Relaxed crystal structures

CuIn3Te5 (P63/mmc), relaxed in r2SCAN+rVV10:
{"group": "P6_3/mmc", "cell": {"a": 4.255, "c": 34.303}, "sites": [["Cu", "2b", 0, 0, 0.25], ["In", "2a", 0, 0, 0], ["In", "4e", 0, 0, 0.1146], ["Te", "2c", "1/3", "2/3", 0.25], ["Te", "4f", "1/3", "2/3", 0.0526], ["Te", "4f", "1/3", "2/3", 0.6569]]}

CuIn3Te5 (Fdd2), relaxed in r2SCAN+rVV10:
{"group": "Fdd2", "cell": {"a": 43.743, "b": 8.756, "c": 12.397}, "sites": [["Cu", "16b", 0.0992, 0.5067, 0], ["In", "8a", 0, 0, -0.0007], ["In", "8a", 0, 0, 0.5076], ["In", "16b", 0.0518, 0.2376, 0.7472], ["In", "16b", 0.1025, -0.0072, -0.003], ["Te", "16b", 0.0508, 0.0229, 0.1374], ["Te", "16b", 0.0534, 0.4699, 0.1276], ["Te", "16b", -0.005, 0.2515, 0.8599], ["Te", "16b", 0.1039, 0.2674, 0.8768], ["Te", "16b", 0.0944, 0.7335, 0.8709]]}

CuIn3Te5 (P3m1), relaxed in r2SCAN+rVV10:
{"group": "P3m1", "cell": {"a": 4.349, "c": 17.773}, "sites": [["Te", "1a", 0, 0, 0], ["In", "1b", "1/3", "2/3", 0.0747], ["Te", "1b", "1/3", "2/3", 0.2288], ["In", "1c", "2/3", "1/3", 0.3268], ["Te", "1a", 0, 0, 0.4114], ["Cu", "1a", 0, 0, 0.558], ["Te", "1b", "1/3", "2/3", 0.5879], ["In", "1b", "1/3", "2/3", 0.7415], ["Te", "1c", "2/3", "1/3", 0.8173]]}

CuIn3Te5 (Cm), relaxed in r2SCAN+rVV10:
{"group": "Cm", "cell": {"a": 7.576, "b": 13.084, "c": 17.514, "beta": 89.81}, "sites": [["Te", "2a", 0.02, 0, 0], ["Te", "4b", 0.4829, 0.1542, 0.0011], ["Cu", "2a", 0.3267, 0, 0.0648], ["In", "4b", 0.3282, 0.3336, 0.0562], ["Te", "2a", 0.3239, 0, 0.2108], ["Te", "4b", 0.3343, 0.3364, 0.2171], ["In", "2a", 0.6404, 0, 0.3046], ["In", "4b", 0.6775, 0.3329, 0.306], ["Te", "2a", -0.0067, 0, 0.393], ["Te", "4b", 0.0023, 0.3309, 0.399], ["In", "2a", 0.0007, 0, 0.5502], ["Cu", "4b", 0.0003, 0.3332, 0.5442], ["Te", "2a", 0.3589, 0, 0.5919], ["Te", "4b", 0.8202, 0.1795, 0.5919], ["In", "2a", 0.3319, 0, 0.7505], ["In", "4b", 0.8318, 0.1667, 0.7499], ["Te", "2a", 0.6653, 0, 0.8239], ["Te", "4b", 0.6637, 0.3329, 0.8239]]}

CuIn3Te5 (P1), relaxed in r2SCAN+rVV10:
{"group": "P1", "cell": {"a": 7.596, "b": 7.613, "c": 6.174, "alpha": 65.89, "beta": 65.94, "gamma": 80.3}, "sites": [["Cu", "1a", 0.6, 0.8, 0.8], ["In", "1a", 0.3995, 0.1697, 0.2054], ["In", "1a", 0.7972, 0.3838, 0.37], ["In", "1a", 0.1837, 0.6003, 0.5816], ["Te", "1a", 0.2847, 0.8945, 0.0997], ["Te", "1a", 0.7207, 0.0534, 0.338], ["Te", "1a", 0.8876, 0.7235, 0.9409], ["Te", "1a", 0.0812, 0.2553, 0.5935], ["Te", "1a", 0.5018, 0.5089, 0.7477]]}

CuIn3Te5 (Cc), relaxed in r2SCAN+rVV10:
{"group": "Cc", "cell": {"a": 7.579, "b": 21.872, "c": 7.598, "beta": 109.51}, "sites": [["Cu", "4a", 0.5067, 0.9484, 0.5067], ["In", "4a", 0.9968, 0.7471, 0.0016], ["In", "4a", 0.4925, 0.8539, 0.9859], ["In", "4a", 0.9957, 0.9548, 0.9884], ["Te", "4a", 0.887, 0.8514, 0.1584], ["Te", "4a", 0.3412, 0.857, 0.5983], ["Te", "4a", 0.3911, 0.74, 0.1093], ["Te", "4a", 0.391, 0.9579, 0.1442], ["Te", "4a", 0.8633, 0.9388, 0.6034]]}

CuIn3Te5 (P21), relaxed in r2SCAN+rVV10:
{"group": "P2_1", "cell": {"a": 11.514, "b": 7.222, "c": 7.55, "beta": 108.84}, "sites": [["Cu", "2a", 0.6038, 0, 0.6394], ["In", "2a", -0.0045, 0.0031, 0.8272], ["In", "2a", 0.2077, 0.0181, 0.4292], ["In", "2a", 0.4106, 0.0176, 0.0393], ["Te", "2a", 0.0206, 0.3951, 0.8224], ["Te", "2a", 0.2127, 0.4021, 0.4637], ["Te", "2a", 0.3773, 0.3995, 0.0277], ["Te", "2a", 0.583, 0.3585, 0.616], ["Te", "2a", 0.7953, 0.3467, 0.2319]]}

CuIn3Te5 (C2), relaxed in r2SCAN+rVV10:
{"group": "C2", "cell": {"a": 13.886, "b": 6.184, "c": 13.83, "beta": 89.75}, "sites": [["Cu", "4c", 0.1969, 0, 0.6025], ["In", "2a", 0, 0.0031, 0], ["In", "2b", 0, 0.4935, 0.5], ["In", "4c", 0.2011, 0.4955, 0.1076], ["In", "4c", 0.399, 0.5205, 0.6907], ["Te", "4c", 0.1457, 0.2871, 0.9334], ["Te", "4c", 0.231, 0.7395, 0.7445], ["Te", "4c", 0.3358, 0.2473, 0.5425], ["Te", "4c", 0.4356, 0.7622, 0.3392], ["Te", "4c", 0.5348, 0.2319, 0.1592]]}

CuIn3Te5 (C2), relaxed in r2SCAN+rVV10:
{"group": "C2", "cell": {"a": 8.76, "b": 12.394, "c": 43.778, "beta": 89.99}, "sites": [["Cu", "2a", 0, 0, 0], ["Cu", "4c", 0.2508, 0.2502, 0.0503], ["Cu", "4c", 0.4904, 0.0001, 0.1009], ["Cu", "4c", 0.0004, 0.0002, 0.3], ["Cu", "2b", 0, 0.5003, 0.5], ["In", "2a", 0, 0.5009, 0], ["In", "4c", 0.2496, 0.7526, 0.0505], ["In", "4c", 0.0062, -0.0057, 0.0985], ["In", "4c", 0.7597, 0.7464, 0.1485], ["In", "4c", -0.0002, 0.0028, 0.2018], ["In", "4c", -0.0003, 0.5019, 0.1983], ["In", "4c", 0.2599, 0.7485, 0.2518], ["In", "4c", 0.5004, -0.0116, 0.3001], ["In", "4c", 0.7408, 0.7484, 0.3483], ["In", "4c", 0.0006, 0.0023, 0.3981], ["In", "4c", 0.0006, 0.5023, 0.402], ["In", "4c", 0.2405, 0.7484, 0.4518], ["In", "2b", 0, -0.0114, 0.5], ["Te", "4c", 0.2331, 0.875, 0.9965], ["Te", "4c", 0.0167, 0.126, 0.0464], ["Te", "4c", 0.4835, 0.1248, 0.0537], ["Te", "4c", 0.2659, 0.8688, 0.1051], ["Te", "4c", 0.7303, 0.877, 0.0966], ["Te", "4c", 0.9761, 0.136, 0.1496], ["Te", "4c", 0.5292, 0.1284, 0.1464], ["Te", "4c", 0.2485, 0.8591, 0.1946], ["Te", "4c", 0.7493, 0.8591, 0.2054], ["Te", "4c", 0.0284, 0.1284, 0.2538], ["Te", "4c", 0.4765, 0.1357, 0.2504], ["Te", "4c", 0.2311, 0.8713, 0.3048], ["Te", "4c", 0.7696, 0.8713, 0.2953], ["Te", "4c", 0.9724, 0.1283, 0.3462], ["Te", "4c", 0.5242, 0.1357, 0.3498], ["Te", "4c", 0.2516, 0.8591, 0.3946], ["Te", "4c", 0.7517, 0.8591, 0.4055], ["Te", "4c", 0.0239, 0.1358, 0.4502], ["Te", "4c", 0.4719, 0.1284, 0.4539], ["Te", "4c", 0.2692, 0.8714, 0.5047]]}

CuInTe2 (Pna21), relaxed in r2SCAN+rVV10:
{"group": "Pna2_1", "cell": {"a": 7.568, "b": 8.737, "c": 7.213}, "sites": [["In", "4a", 0.0828, 0.1246, 0], ["Cu", "4a", 0.4162, 0.1251, 0.501], ["Te", "4a", 0.428, 0.108, 0.8565], ["Te", "4a", 0.0952, 0.1425, 0.3901]]}

CuIn3Te5 (C2), relaxed in r2SCAN+rVV10:
{"group": "C2", "cell": {"a": 31.554, "b": 12.397, "c": 6.196, "beta": 101.29}, "sites": [["Cu", "2a", 0, 0, 0], ["Cu", "4c", 0.1002, 0.2513, 0.109], ["Cu", "2b", 0, 0.7402, 0.5], ["In", "4c", 0.3012, 0.2503, 0.3034], ["In", "4c", 0.0979, 0.007, 0.5871], ["In", "4c", 0.3028, -0.0054, 0.8114], ["In", "2a", 0, 0.4946, 0], ["In", "2b", 0, 0.2554, 0.5], ["In", "4c", 0.1951, 0.2499, 0.692], ["In", "4c", 0.4052, 0.247, 0.9158], ["Te", "4c", 0.0497, 0.1271, 0.8357], ["Te", "4c", 0.2449, 0.1129, 0.0183], ["Te", "4c", 0.4489, 0.1147, 0.2412], ["Te", "4c", 0.6429, 0.1105, 0.4202], ["Te", "4c", 0.8484, 0.1197, 0.6428], ["Te", "4c", 0.0418, 0.8733, 0.2961], ["Te", "4c", 0.2453, 0.8884, 0.4659], ["Te", "4c", 0.4421, 0.8783, 0.6836], ["Te", "4c", 0.64, 0.8778, 0.881], ["Te", "4c", 0.8465, 0.8882, 0.0701]]}
